Relaxed structures: Ag2HgSiSe4

Shear strain was applied to Ag2HgSiSe4 between [110] and [001]. The strain is the decrease of the right angle between them, in hundredths of a radian. Indices refer to the conventional cell of the ordered crystal (I-42m). Only the atoms relaxed in the strained cells.

Ag2HgSiSe4 (I-42m), relaxed in SG4 (VASP):
{"group": "I-42m", "cell": {"a": 5.832, "c": 11.819}, "sites": [["Ag", "4d", 0, 0.5, 0.25], ["Hg", "2a", 0, 0, 0], ["Se", "8i", 0.2209, 0.2209, 0.6185], ["Si", "2b", 0, 0, 0.5]]}

Ag2HgSiSe4 (I-42m), relaxed in HISS (our DFT code):
{"group": "I-42m", "cell": {"a": 5.803, "c": 12.194}, "sites": [["Ag", "4d", 0, 0.5, 0.25], ["Hg", "2a", 0, 0, 0], ["Se", "8i", 0.2201, 0.2201, 0.6136], ["Si", "2b", 0, 0, 0.5]]}

Ag2HgSiSe4 (I-42m), +2.25% shear strain between [110] and [001], relaxed in r2SCAN (our DFT code):
{"group": "Cm", "cell": {"a": 8.291, "b": 8.29, "c": 7.234, "beta": 123.66}, "sites": [["Ag", "4b", 0.0073, 0.2496, 0.4997], ["Hg", "2a", 0.4963, 0.5, 0.0003], ["Se", "2a", 0.3298, 0.5, 0.2332], ["Se", "2a", 0.3904, 0, 0.2315], ["Se", "4b", 0.3856, 0.2194, 0.7678], ["Si", "2a", 0.4976, 0, 0]]}

Ag2HgSiSe4 (I-42m), +2.25% shear strain between [110] and [001], relaxed in PBEsol (our DFT code):
{"group": "Cm", "cell": {"a": 8.254, "b": 8.254, "c": 7.122, "beta": 124.11}, "sites": [["Ag", "4b", 0.0054, 0.249, 0.4998], ["Hg", "2a", 0.4989, 0.5, 0.0003], ["Se", "2a", 0.3354, 0.5, 0.2373], ["Se", "2a", 0.3928, 0, 0.2378], ["Se", "4b", 0.3819, 0.2215, 0.7625], ["Si", "2a", 0.4984, 0, 0.9999]]}

Ag2HgSiSe4 (I-42m), +2.25% shear strain between [110] and [001], relaxed in HSE06 (our DFT code):
{"group": "Cm", "cell": {"a": 8.271, "b": 8.27, "c": 7.283, "beta": 123.3}, "sites": [["Ag", "4b", 0.0051, 0.2493, 0.4999], ["Hg", "2a", 0.4992, 0.5, 0.0002], ["Se", "2a", 0.3297, 0.5, 0.2288], ["Se", "2a", 0.3906, 0, 0.2296], ["Se", "4b", 0.3858, 0.2199, 0.7708], ["Si", "2a", 0.4986, 0, 0.9999]]}

Ag2HgSiSe4 (I-42m), +2.25% shear strain between [110] and [001], relaxed in HISS (our DFT code):
{"group": "Cm", "cell": {"a": 8.207, "b": 8.206, "c": 7.273, "beta": 123.05}, "sites": [["Ag", "4b", 0.0055, 0.2493, 0.4998], ["Hg", "2a", 0.4988, 0.5, 0.0002], ["Se", "2a", 0.3287, 0.5, 0.2269], ["Se", "2a", 0.389, 0, 0.2275], ["Se", "4b", 0.3871, 0.2201, 0.7729], ["Si", "2a", 0.4984, 0, 0.9999]]}

Ag2HgSiSe4 (I-42m), +4.5% shear strain between [110] and [001], relaxed in r2SCAN (our DFT code):
{"group": "Cm", "cell": {"a": 8.292, "b": 8.29, "c": 7.158, "beta": 122.78}, "sites": [["Ag", "4b", 0.014, 0.2491, 0.4989], ["Hg", "2a", 0.4934, 0.5, 0.0011], ["Se", "2a", 0.3243, 0.5, 0.2345], ["Se", "2a", 0.385, 0, 0.2315], ["Se", "4b", 0.3869, 0.2195, 0.7676], ["Si", "2a", 0.4953, 0, 0.9999]]}

Ag2HgSiSe4 (I-42m), +4.5% shear strain between [110] and [001], relaxed in PBEsol (our DFT code):
{"group": "Cm", "cell": {"a": 8.256, "b": 8.254, "c": 7.046, "beta": 123.24}, "sites": [["Ag", "4b", 0.0107, 0.2482, 0.4993], ["Hg", "2a", 0.498, 0.5, 0.0011], ["Se", "2a", 0.3306, 0.5, 0.2376], ["Se", "2a", 0.3886, 0, 0.2384], ["Se", "4b", 0.3824, 0.2216, 0.7623], ["Si", "2a", 0.4967, 0, 0.9997]]}

Ag2HgSiSe4 (I-42m), +4.5% shear strain between [110] and [001], relaxed in HSE06 (our DFT code):
{"group": "Cm", "cell": {"a": 8.273, "b": 8.27, "c": 7.206, "beta": 122.41}, "sites": [["Ag", "4b", 0.0096, 0.2486, 0.4996], ["Hg", "2a", 0.4989, 0.5, 0.0008], ["Se", "2a", 0.3254, 0.5, 0.2287], ["Se", "2a", 0.3871, 0, 0.2304], ["Se", "4b", 0.386, 0.22, 0.7707], ["Si", "2a", 0.4975, 0, 0.9997]]}

Ag2HgSiSe4 (I-42m), +4.5% shear strain between [110] and [001], relaxed in HISS (our DFT code):
{"group": "Cm", "cell": {"a": 8.208, "b": 8.206, "c": 7.196, "beta": 122.15}, "sites": [["Ag", "4b", 0.0098, 0.2486, 0.4995], ["Hg", "2a", 0.4988, 0.5, 0.0006], ["Se", "2a", 0.3244, 0.5, 0.2267], ["Se", "2a", 0.3856, 0, 0.2283], ["Se", "4b", 0.3871, 0.2202, 0.7727], ["Si", "2a", 0.4975, 0, 0.9998]]}

Ag2HgSiSe4 (I-42m), +6.75% shear strain between [110] and [001], relaxed in r2SCAN (our DFT code):
{"group": "Cm", "cell": {"a": 8.295, "b": 8.29, "c": 7.081, "beta": 121.89}, "sites": [["Ag", "4b", 0.02, 0.2486, 0.4977], ["Hg", "2a", 0.4912, 0.5, 0.0025], ["Se", "2a", 0.3191, 0.5, 0.2359], ["Se", "2a", 0.3804, 0, 0.232], ["Se", "4b", 0.388, 0.2197, 0.7673], ["Si", "2a", 0.4934, 0, 0.9996]]}

Ag2HgSiSe4 (I-42m), +6.75% shear strain between [110] and [001], relaxed in PBEsol (our DFT code):
{"group": "Cm", "cell": {"a": 8.258, "b": 8.254, "c": 6.971, "beta": 122.36}, "sites": [["Ag", "4b", 0.0157, 0.2474, 0.4984], ["Hg", "2a", 0.4973, 0.5, 0.0027], ["Se", "2a", 0.3257, 0.5, 0.2384], ["Se", "2a", 0.3848, 0, 0.2391], ["Se", "4b", 0.3829, 0.2219, 0.7619], ["Si", "2a", 0.495, 0, 0.9992]]}

Ag2HgSiSe4 (I-42m), +6.75% shear strain between [110] and [001], relaxed in SG4 (VASP):
{"group": "Cm", "cell": {"a": 8.252, "b": 8.247, "c": 6.978, "beta": 122.28}, "sites": [["Ag", "4b", 0.0199, 0.249, 0.4974], ["Hg", "2a", 0.4908, 0.5, 0.003], ["Se", "2a", 0.3232, 0.5, 0.2423], ["Se", "2a", 0.3808, 0, 0.2361], ["Se", "4b", 0.3861, 0.2214, 0.7622], ["Si", "2a", 0.4933, 0, 0.9995]]}

Ag2HgSiSe4 (I-42m), +6.75% shear strain between [110] and [001], relaxed in HSE06 (our DFT code):
{"group": "Cm", "cell": {"a": 8.275, "b": 8.27, "c": 7.129, "beta": 121.52}, "sites": [["Ag", "4b", 0.0143, 0.2481, 0.499], ["Hg", "2a", 0.4984, 0.5, 0.0017], ["Se", "2a", 0.3208, 0.5, 0.2289], ["Se", "2a", 0.3835, 0, 0.2311], ["Se", "4b", 0.3863, 0.2201, 0.7704], ["Si", "2a", 0.4962, 0, 0.9994]]}

Ag2HgSiSe4 (I-42m), +6.75% shear strain between [110] and [001], relaxed in HISS (our DFT code):
{"group": "Cm", "cell": {"a": 8.211, "b": 8.206, "c": 7.12, "beta": 121.25}, "sites": [["Ag", "4b", 0.0145, 0.248, 0.499], ["Hg", "2a", 0.4984, 0.5, 0.0014], ["Se", "2a", 0.3198, 0.5, 0.2269], ["Se", "2a", 0.3819, 0, 0.2291], ["Se", "4b", 0.3874, 0.2204, 0.7725], ["Si", "2a", 0.4962, 0, 0.9995]]}
